Relaxed point defects in LuGaN2 (Pna21)

Each is one defect in a periodic cell, named by the atoms that it adds and removes. Nearby atoms may have rearranged, and its site needn't be the most stable one. Unless it was free, the lattice is the bulk crystal's, which may come from another functional.

Ga in place of one N atom (Ga17Lu16N31, charge -1, atomic moments summing to 0.6 μB), loosely relaxed in r2SCAN:
64
Lattice="0 0 10.5344 -5.9604 -6.994 5.2672 5.9604 -6.994 5.2672" pbc="T T T"
N 0.258 -2.71 2.046
Lu -0.723 -0.938 2.769
N 2.686 -6.209 4.681
N -0.375 -4.226 4.675
N -0.623 -0.965 5.042
Lu 0.588 -6.105 5.248
Ga 0.492 -2.626 5.332
Lu -2.431 -4.44 5.4
Lu 3.57 -4.337 5.362
N 3.225 -7.79 7.257
N -2.439 -7.735 7.34
N 0.398 -2.747 7.255
N 0.619 -6.008 7.462
N -2.19 -4.408 7.643
N 3.359 -4.386 7.63
Lu -0.691 -0.931 7.602
Lu -3.565 -9.544 7.829
Lu 2.398 -9.698 7.913
Lu -0.436 -7.878 7.969
Ga 2.503 -6.123 7.973
Ga -0.287 -4.368 8.011
Ga -3.118 -6.095 8.132
N -0.379 -11.252 9.832
N 2.635 -6.321 9.904
N -0.114 -4.27 9.949
N -0.706 -1.127 9.868
Lu 0.529 -13.241 9.982
N -3.561 -9.488 10.062
N -3.108 -6.187 10.084
N 2.363 -9.608 10.165
N -0.548 -8.013 10.191
Lu 3.439 -4.382 10.548
Lu -2.242 -4.267 10.483
Ga 0.413 -9.69 10.631
Ga 3.326 -7.951 10.626
Ga -2.482 -7.923 10.629
Lu 0.602 -6.172 10.63
Ga 0.42 -2.535 10.64
N -2.633 -7.773 12.546
Ga 0.704 -12.927 12.571
N 0.197 -9.749 12.573
N 3.11 -7.809 12.557
N -2.343 -4.473 12.696
N 3.514 -4.485 12.748
N 0.587 -5.98 12.845
Ga -3.345 -6.093 13.127
Lu 2.295 -9.732 13.195
Lu -0.587 -7.844 13.192
Lu -3.611 -9.516 13.336
Ga 2.519 -6.102 13.282
Ga -0.459 -4.368 13.272
Ga -0.7 -11.297 13.399
N -3.24 -6.255 15.07
N -0.453 -11.168 15.344
N 2.333 -9.523 15.397
N -0.572 -7.952 15.402
N -3.58 -9.421 15.581
Lu 0.652 -13.039 15.688
Ga 3.418 -7.9 15.831
Ga 0.424 -9.564 15.911
Ga -2.487 -7.813 15.933
N 0.354 -9.761 17.832
N 0.589 -13.029 18.026
Ga -0.511 -11.359 18.426
